Relaxed structures from a DFT study of these cases:
- Au (Fm-3m)
- pseudomorphic Au on Mg(0001)

They can include metastable forms and reference structures, such as a clean host or a free molecule. Learned potentials proposed many of the starting structures, and made any amorphous part.

Whole layers (AuMg8), relaxed in r2SCAN+rVV10 with the first 2 atoms held:
9
Lattice="3.1768 0 0 1.5884 2.7512 0 0 0 40" pbc="T T F"
Mg 0 0 2
Mg 3.177 1.834 4.57
Mg 0 0 7.135
Mg 3.177 1.834 9.695
Mg 0 0 12.26
Mg 3.177 1.834 14.827
Mg 0 0 17.392
Mg 3.177 1.834 19.968
Au 0 0 21.915

Whole layers (AuMg8), relaxed in r2SCAN+rVV10 with the first 2 atoms held:
9
Lattice="3.1768 0 0 1.5884 2.7512 0 0 0 40" pbc="T T F"
Mg 0 0 2
Mg 3.177 1.834 4.57
Mg 1.588 2.75 7.137
Mg 3.177 1.833 9.699
Mg 1.588 2.749 12.267
Mg 3.177 1.831 14.833
Mg 1.588 2.748 17.396
Mg 3.177 1.83 19.991
Au 1.588 0.913 21.945

Whole layers (AuMg8), relaxed in PBEsol with the first 2 atoms held:
9
Lattice="3.1762 0 0 1.5881 2.7507 0 0 0 39.9924" pbc="T T F"
Mg 0 0 2
Mg 3.176 1.834 4.569
Mg 0 0 7.14
Mg 3.176 1.834 9.705
Mg 0 0 12.276
Mg 3.176 1.834 14.845
Mg 0 0 17.415
Mg 3.176 1.834 19.997
Au 0 0 21.946

Whole layers (AuMg8), relaxed in rev-vdW-DF2 with the first 2 atoms held:
9
Lattice="3.1893 0 0 1.5946 2.762 0 0 0 40.1572" pbc="T T F"
Mg 0 0 2.008
Mg 3.189 1.841 4.588
Mg 0 0 7.173
Mg 3.189 1.841 9.75
Mg 0 0 12.335
Mg 3.189 1.841 14.916
Mg 0 0 17.498
Mg 3.189 1.841 20.082
Au 0 0 22.047

Whole layers (AuMg8), relaxed in RPBE with the first 2 atoms held:
9
Lattice="3.2301 0 0 1.6151 2.7973 0 0 0 40.6712" pbc="T T F"
Mg 0 0 2.034
Mg 3.23 1.865 4.647
Mg 0 0 7.263
Mg 3.23 1.865 9.873
Mg 0 0 12.489
Mg 3.23 1.865 15.103
Mg 0 0 17.717
Mg 3.23 1.865 20.339
Au 0 0 22.342

Whole layers (Au2Mg8), relaxed in r2SCAN+rVV10 with the first 2 atoms held:
10
Lattice="3.1768 0 0 1.5884 2.7512 0 0 0 40" pbc="T T F"
Mg 0 0 2
Mg 3.177 1.834 4.57
Mg 0 0 7.136
Mg 3.177 1.834 9.696
Mg 1.588 2.75 12.258
Mg 3.177 1.833 14.81
Mg 1.588 2.749 17.368
Mg 3.177 1.832 19.935
Au 1.588 2.749 21.901
Au 1.588 0.915 24.07

Whole layers (Au2Mg8), relaxed in r2SCAN+rVV10 with the first 2 atoms held:
10
Lattice="3.1768 0 0 1.5884 2.7512 0 0 0 40" pbc="T T F"
Mg 0 0 2
Mg 3.177 1.834 4.57
Mg 0 0 7.136
Mg 3.177 1.834 9.696
Mg 0 0 12.257
Mg 3.177 1.834 14.809
Mg 0 0 17.367
Mg 3.177 1.834 19.933
Au 0 0 21.897
Au 3.177 1.834 24.069

Whole layers (Au2Mg8), relaxed in PBEsol with the first 2 atoms held:
10
Lattice="3.1762 0 0 1.5881 2.7507 0 0 0 39.9924" pbc="T T F"
Mg 0 0 2
Mg 3.176 1.834 4.569
Mg 3.176 0.002 7.143
Mg 3.176 1.838 9.709
Mg 3.176 0.007 12.279
Mg 3.176 1.842 14.836
Mg 3.176 0.01 17.4
Mg 3.176 1.846 19.973
Au 3.176 0.013 21.946
Au 1.588 0.93 24.083

Whole layers (Au2Mg8), relaxed in rev-vdW-DF2 with the first 2 atoms held:
10
Lattice="3.1893 0 0 1.5946 2.762 0 0 0 40.1572" pbc="T T F"
Mg 0 0 2.008
Mg 3.189 1.841 4.588
Mg 0 0 7.174
Mg 3.189 1.841 9.752
Mg 0 0 12.333
Mg 3.189 1.842 14.9
Mg 0 0 17.473
Mg 3.189 1.842 20.046
Au 3.189 0.001 22.026
Au 1.595 0.921 24.227

Whole layers (Au2Mg8), relaxed in RPBE with the first 2 atoms held:
10
Lattice="3.2301 0 0 1.6151 2.7973 0 0 0 40.6712" pbc="T T F"
Mg 0 0 2.034
Mg 3.23 1.865 4.647
Mg 3.23 0.004 7.266
Mg 3.23 1.874 9.877
Mg 3.23 0.013 12.491
Mg 3.23 1.883 15.091
Mg 3.23 0.022 17.697
Mg 3.23 1.892 20.309
Au 3.23 0.028 22.326
Au 1.615 0.962 24.574

Whole layers (Au3Mg8), relaxed in r2SCAN+rVV10 with the first 2 atoms held:
11
Lattice="3.1768 0 0 1.5884 2.7512 0 0 0 40" pbc="T T F"
Mg 0 0 2
Mg 3.177 1.834 4.57
Mg 3.177 0.002 7.135
Mg 3.177 1.838 9.69
Mg 3.177 0.005 12.249
Mg 3.177 1.841 14.805
Mg 3.177 0.008 17.363
Mg 3.177 1.843 19.936
Au 3.177 0.009 21.936
Au 1.588 0.926 24.093
Au 3.177 1.843 26.189

Whole layers (Au3Mg8), relaxed in r2SCAN+rVV10 with the first 2 atoms held:
11
Lattice="3.1768 0 0 1.5884 2.7512 0 0 0 40" pbc="T T F"
Mg 0 0 2
Mg 3.177 1.834 4.57
Mg 3.177 0.003 7.133
Mg 3.177 1.84 9.687
Mg 3.177 0.009 12.245
Mg 3.177 1.846 14.8
Mg 3.177 0.014 17.356
Mg 3.177 1.851 19.93
Au 3.177 0.018 21.923
Au 1.588 0.935 24.098
Au 3.177 0.019 26.214

Whole layers (Au3Mg8), relaxed in PBEsol with the first 2 atoms held:
11
Lattice="3.1762 0 0 1.5881 2.7507 0 0 0 39.9924" pbc="T T F"
Mg 0 0 2
Mg 3.176 1.834 4.569
Mg 1.588 2.749 7.14
Mg 3.176 1.83 9.7
Mg 1.588 2.745 12.265
Mg 3.176 1.826 14.824
Mg 1.588 2.742 17.384
Mg 3.176 1.823 19.96
Au 1.588 2.739 21.966
Au 1.588 0.905 24.1
Au 3.176 1.822 26.172

Whole layers (Au3Mg8), relaxed in rev-vdW-DF2 with the first 2 atoms held:
11
Lattice="3.1893 0 0 1.5946 2.762 0 0 0 40.1572" pbc="T T F"
Mg 0 0 2.008
Mg 3.189 1.841 4.588
Mg 3.189 0.002 7.173
Mg 3.189 1.845 9.744
Mg 3.189 0.006 12.321
Mg 3.189 1.85 14.892
Mg 3.189 0.011 17.463
Mg 3.189 1.856 20.042
Au 3.189 0.016 22.052
Au 1.595 0.937 24.239
Au 3.189 1.858 26.365

Whole layers (Au3Mg8), relaxed in RPBE with the first 2 atoms held:
11
Lattice="3.2301 0 0 1.6151 2.7973 0 0 0 40.6712" pbc="T T F"
Mg 0 0 2.034
Mg 3.23 1.865 4.647
Mg 1.617 2.796 7.262
Mg 3.233 1.863 9.865
Mg 1.62 2.794 12.473
Mg 3.236 1.861 15.075
Mg 1.623 2.793 17.678
Mg 3.239 1.86 20.295
Au 1.624 2.792 22.343
Au 1.625 0.928 24.577
Au 3.24 1.86 26.743

Whole layers (AuMg8), relaxed in r2SCAN+rVV10 with the first 2 atoms held:
9
Lattice="3.1768 0 0 1.5884 2.7512 0 0 0 40" pbc="T T F"
Mg 0 0 2
Mg 3.177 1.834 4.57
Mg 0 0 7.136
Mg 3.177 1.834 9.701
Mg 0 0 12.269
Mg 3.177 1.834 14.834
Mg 0 0 17.402
Au 3.177 1.834 19.45
Mg 0 0 21.532

Whole layers (AuMg8), relaxed in r2SCAN+rVV10 with the first 2 atoms held:
9
Lattice="3.1768 0 0 1.5884 2.7512 0 0 0 40" pbc="T T F"
Mg 0 0 2
Mg 3.177 1.834 4.57
Mg 3.177 0.001 7.136
Mg 3.177 1.836 9.701
Mg 3.177 0.003 12.268
Mg 3.177 1.838 14.833
Mg 3.177 0.004 17.403
Au 3.177 1.839 19.457
Mg 1.588 0.922 21.545

Whole layers (AuMg8), relaxed in PBEsol with the first 2 atoms held:
9
Lattice="3.1762 0 0 1.5881 2.7507 0 0 0 39.9924" pbc="T T F"
Mg 0 0 2
Mg 3.176 1.834 4.569
Mg 0 0 7.139
Mg 3.176 1.834 9.707
Mg 0 0 12.279
Mg 3.176 1.834 14.844
Mg 0 0 17.416
Au 3.176 1.834 19.468
Mg 0 0 21.548

Whole layers (AuMg8), relaxed in rev-vdW-DF2 with the first 2 atoms held:
9
Lattice="3.1893 0 0 1.5946 2.762 0 0 0 40.1572" pbc="T T F"
Mg 0 0 2.008
Mg 3.189 1.841 4.588
Mg 0 0 7.17
Mg 3.189 1.841 9.75
Mg 0 0 12.333
Mg 3.189 1.841 14.907
Mg 0 0 17.483
Au 3.189 1.841 19.549
Mg 0 0 21.65

Whole layers (AuMg8), relaxed in RPBE with the first 2 atoms held:
9
Lattice="3.2301 0 0 1.6151 2.7973 0 0 0 40.6712" pbc="T T F"
Mg 0 0 2.034
Mg 3.23 1.865 4.647
Mg 0 0 7.261
Mg 3.23 1.865 9.873
Mg 0 0 12.489
Mg 3.23 1.865 15.097
Mg 0 0 17.712
Au 3.23 1.865 19.817
Mg 0 0 21.957
